Relaxed structures from a DFT study of these cases:
- the reaction RuO4 → RuO4* (in which the surface's Si-N bond parts) on amorphous Si3N4 with 4.3 NH2 and 4.3 NH per nm²
- the reaction N-H* + RuO4 → N-RuO3(OH)* on amorphous Si3N4 with 4.3 NH2 and 4.3 NH per nm²
- RuO4 adsorbed on amorphous Si3N4 with 4.3 NH2 and 4.3 NH per nm²

They can include metastable forms and reference structures, such as a clean host or a free molecule. Learned potentials proposed many of the starting structures, and made any amorphous part.

A slab (H28N46Si31), relaxed in r2SCAN+rVV10 with the first 39 atoms held:
105
Lattice="10.7284 0 0 0.5929 10.8538 0 0 0 27.5" pbc="T T F"
H 2.188 4.547 6
H 5.754 2.33 6.18
H 10.494 4.26 6.169
H 3.997 7.335 6.398
H 6.981 8.052 6.418
H 3.483 2.948 6.589
H 6.258 10.457 6.727
H 5.228 4.858 6.786
Si 1.007 4.578 6.898
H 1.956 8.568 7.009
H 10.335 1.802 7.178
N 3.734 6.919 7.282
Si 5.192 1.868 7.478
N 3.711 2.662 7.536
N 8.811 6.255 7.483
H 2.967 10.382 7.474
N 5.474 0.144 7.553
H 8.732 0.884 7.606
H 11.187 8.916 7.608
N 0.959 6.191 7.706
Si 7.428 7.49 7.714
N 8.138 0.096 7.828
Si 4.791 5.75 7.882
Si 2.231 7.385 7.867
N 10.335 8.554 8.019
N 1.193 3.546 8.276
Si 10.277 6.88 8.401
N 3.258 10.443 8.433
Si 10.619 2.415 8.501
N 6.178 6.616 8.522
Si 6.696 0.455 8.708
N 6.376 2.136 8.84
Si 2.89 3.427 8.774
Si 9.291 9.658 8.783
Si 8.696 4.95 8.914
N 7.897 8.588 8.904
N 9.094 3.269 8.985
N 3.942 4.813 9.137
N 2.371 7.853 9.543
Si 2.25 0.786 9.615
N 0.527 1.107 9.574
Si 3.518 9.251 9.631
Si 7.495 3.017 9.789
N 9.816 5.946 9.785
N 7.281 4.715 9.921
N 3.07 2.255 10.003
N 5.037 8.666 10.041
Si 6.722 8.946 10.131
Si 6.471 6.227 10.235
N 9.651 10.487 10.35
N 7.064 10.638 10.294
Si 3.939 5.105 10.822
N 3.39 10.548 10.816
Si 10.575 0.157 10.938
Si 1.94 7.071 11.126
N 7.131 7.6 11.132
N 5.051 6.282 11.249
Si 7.792 0.274 11.268
N 7.835 2.16 11.34
N 2.314 5.341 11.28
Si 10.018 5.716 11.46
Si 3.627 2.45 11.629
N 4.641 3.776 11.594
Si 4.724 7.938 11.634
N 0.913 9.586 11.727
N 10.553 4.071 11.812
N 11.097 7.005 11.827
N 3.057 7.974 12.142
N 4.659 1.247 12.305
N 10.525 1.293 12.278
Si 9.537 2.715 12.255
Si 4.323 10.663 12.282
Si 1.481 4.263 12.406
N 8.624 5.849 12.43
H 5.099 4.046 12.453
N 2.223 2.684 12.608
N 5.282 9.282 12.6
Si 7.928 7.407 12.665
Si 10.582 8.482 12.656
Si 6.276 1.651 12.755
N 7.359 0.354 12.928
N 8.981 8.65 12.949
Si 2.143 9.296 12.902
H 8.551 5.168 13.174
Si 1.293 1.364 13.258
N 2.933 10.789 13.345
H 7.904 10.317 13.422
H 5.636 9.075 13.528
N 8.95 3.08 13.844
N 6.156 2.813 13.967
N 1.592 4.97 13.967
H 6.195 6.446 14.012
N 6.784 7.268 13.979
N 0.976 8.714 13.998
H 1.293 5.929 14.072
H 8.629 2.241 14.319
H 5.257 3.079 14.334
H 6.943 3.378 14.253
H 9.72 3.445 14.396
N 0.781 1.816 14.849
H 1.321 4.401 14.756
H 1.093 8.125 14.805
H 7.181 7.436 14.894
H 10.781 1.211 15.213
H 1.545 1.797 15.514

A slab (H28N46O4RuSi31), relaxed in r2SCAN+rVV10 with the first 39 atoms held:
110
Lattice="10.7284 0 0 0.5929 10.8538 0 0 0 27.5" pbc="T T F"
H 2.188 4.547 6
H 5.754 2.33 6.18
H 10.494 4.26 6.169
H 3.997 7.335 6.398
H 6.981 8.052 6.418
H 3.483 2.948 6.589
H 6.258 10.457 6.727
H 5.228 4.858 6.786
Si 1.007 4.578 6.898
H 1.956 8.568 7.009
H 10.335 1.802 7.178
N 3.734 6.919 7.282
Si 5.192 1.868 7.478
N 3.711 2.662 7.536
N 8.811 6.255 7.483
H 2.967 10.382 7.474
N 5.474 0.144 7.553
H 8.732 0.884 7.606
H 11.187 8.916 7.608
N 0.959 6.191 7.706
Si 7.428 7.49 7.714
N 8.138 0.096 7.828
Si 4.791 5.75 7.882
Si 2.231 7.385 7.867
N 10.335 8.554 8.019
N 1.193 3.546 8.275
Si 10.277 6.88 8.401
N 3.258 10.443 8.433
Si 10.619 2.415 8.501
N 6.178 6.616 8.522
Si 6.696 0.455 8.708
N 6.376 2.136 8.839
Si 2.89 3.427 8.774
Si 9.291 9.658 8.783
Si 8.696 4.95 8.914
N 7.897 8.588 8.904
N 9.094 3.269 8.985
N 3.942 4.813 9.137
N 2.371 7.853 9.543
Si 2.211 0.777 9.621
N 0.487 1.079 9.577
Si 3.514 9.25 9.629
Si 7.537 2.996 9.788
N 9.817 5.94 9.774
N 7.282 4.705 9.918
N 3.058 2.231 10.002
N 5.035 8.673 10.095
Si 6.734 8.957 10.145
Si 6.477 6.21 10.214
N 7.045 10.662 10.298
N 9.603 10.417 10.404
Si 3.963 5.062 10.846
N 3.288 10.505 10.827
Si 10.536 0.12 10.959
Si 1.919 7.037 11.108
N 7.212 7.575 11.117
Si 7.763 0.427 11.24
N 8.114 2.146 11.207
N 2.324 5.327 11.282
N 5.068 6.271 11.253
Si 10.014 5.635 11.426
Si 3.63 2.391 11.648
N 4.635 3.721 11.615
N 10.6 4.028 11.731
Si 4.656 7.903 11.658
N 11.04 6.967 11.802
N 0.841 9.528 11.777
Si 9.569 2.672 12.167
N 2.994 7.934 12.169
N 10.539 1.239 12.301
Si 4.193 10.58 12.303
N 4.525 1.127 12.375
Si 1.492 4.216 12.396
N 8.622 5.737 12.416
H 5.153 3.867 12.478
N 2.207 2.635 12.599
N 5.22 9.213 12.647
Si 7.779 7.179 12.676
Si 10.594 8.392 12.661
H 7.365 10.114 12.819
N 7.219 0.183 12.883
Si 2.072 9.242 12.962
H 8.533 4.998 13.109
N 8.907 8.451 13.146
Si 1.272 1.342 13.303
N 2.846 10.707 13.397
Si 5.828 1.124 13.483
H 5.339 9.055 13.643
N 8.996 3.127 13.741
H 7.059 3.139 13.789
N 1.556 4.929 13.948
N 6.153 2.72 13.997
H 6.059 6.233 13.997
N 6.667 7.039 13.967
N 0.891 8.616 14.033
H 1.335 5.903 14.083
H 9.742 3.596 14.248
H 8.759 2.315 14.307
O 8.779 8.821 14.513
O 5.598 0.091 14.736
H 1.355 4.357 14.755
N 0.815 1.855 14.875
H 6.955 7.314 14.895
H 0.969 8.086 14.883
H 5.932 2.883 14.971
O 8.916 0.553 15.227
Ru 8.104 10.45 15.189
H 10.753 1.362 15.276
H 1.581 1.834 15.539
O 7.478 9.969 16.693

A slab (H28N46O4RuSi31), relaxed in r2SCAN+rVV10 with the first 39 atoms held:
110
Lattice="10.7284 0 0 0.5929 10.8538 0 0 0 27.5" pbc="T T F"
H 2.188 4.547 6
H 5.754 2.33 6.18
H 10.494 4.26 6.169
H 3.997 7.335 6.398
H 6.981 8.052 6.418
H 3.483 2.948 6.589
H 6.258 10.457 6.727
H 5.228 4.858 6.786
Si 1.007 4.578 6.898
H 1.956 8.568 7.009
H 10.335 1.802 7.178
N 3.734 6.919 7.282
Si 5.192 1.868 7.478
N 3.711 2.662 7.536
N 8.811 6.255 7.483
H 2.967 10.382 7.474
N 5.474 0.144 7.553
H 8.732 0.884 7.606
H 11.187 8.916 7.608
N 0.959 6.191 7.706
Si 7.428 7.49 7.714
N 8.138 0.096 7.828
Si 4.791 5.75 7.882
Si 2.231 7.385 7.867
N 10.335 8.554 8.019
N 1.193 3.546 8.275
Si 10.277 6.88 8.401
N 3.258 10.443 8.433
Si 10.619 2.415 8.501
N 6.178 6.616 8.522
Si 6.696 0.455 8.708
N 6.376 2.136 8.839
Si 2.89 3.427 8.774
Si 9.291 9.658 8.783
Si 8.696 4.95 8.914
N 7.897 8.588 8.904
N 9.094 3.269 8.985
N 3.942 4.813 9.137
N 2.371 7.853 9.543
Si 2.208 0.777 9.621
N 0.485 1.077 9.578
Si 3.514 9.25 9.632
Si 7.537 2.996 9.788
N 9.818 5.94 9.773
N 7.281 4.705 9.915
N 3.052 2.232 10.005
N 5.036 8.677 10.104
Si 6.735 8.955 10.142
Si 6.476 6.21 10.215
N 7.04 10.662 10.294
N 9.599 10.415 10.405
Si 3.96 5.064 10.846
N 3.291 10.509 10.829
Si 10.533 0.116 10.96
Si 1.921 7.039 11.112
N 7.21 7.577 11.117
Si 7.756 0.424 11.236
N 8.11 2.145 11.208
N 2.322 5.329 11.285
N 5.067 6.272 11.251
Si 10.017 5.634 11.423
N 4.624 3.723 11.618
Si 3.618 2.395 11.653
N 10.602 4.025 11.722
Si 4.664 7.905 11.664
N 11.042 6.967 11.805
N 0.843 9.525 11.777
Si 9.569 2.673 12.164
N 2.999 7.937 12.172
N 10.53 1.235 12.302
Si 4.191 10.585 12.308
N 4.519 1.135 12.389
Si 1.487 4.216 12.398
N 8.621 5.729 12.406
H 5.137 3.869 12.486
N 2.197 2.632 12.61
Si 7.785 7.173 12.673
Si 10.595 8.391 12.669
N 5.222 9.22 12.666
H 7.295 10.128 12.781
N 7.193 0.176 12.87
Si 2.073 9.242 12.965
H 8.537 4.99 13.099
N 8.915 8.438 13.154
Si 1.259 1.335 13.309
N 2.845 10.707 13.401
Si 5.84 1.174 13.47
N 9.003 3.146 13.732
H 7.061 3.194 13.676
H 5.296 9.029 13.662
N 6.167 2.782 13.939
N 1.541 4.924 13.951
H 6.066 6.201 13.966
N 6.655 7.021 13.95
N 0.894 8.619 14.037
H 1.32 5.896 14.097
H 9.75 3.614 14.239
H 8.721 2.363 14.319
O 8.734 8.733 14.531
O 5.644 0.23 14.822
H 1.373 4.347 14.761
N 0.769 1.814 14.88
H 6.042 2.926 14.934
H 6.948 7.281 14.882
H 0.97 8.094 14.891
Ru 8.044 10.413 15.138
H 10.662 1.36 15.235
O 8.652 0.74 15.396
H 1.498 1.744 15.579
O 7.567 9.642 16.617
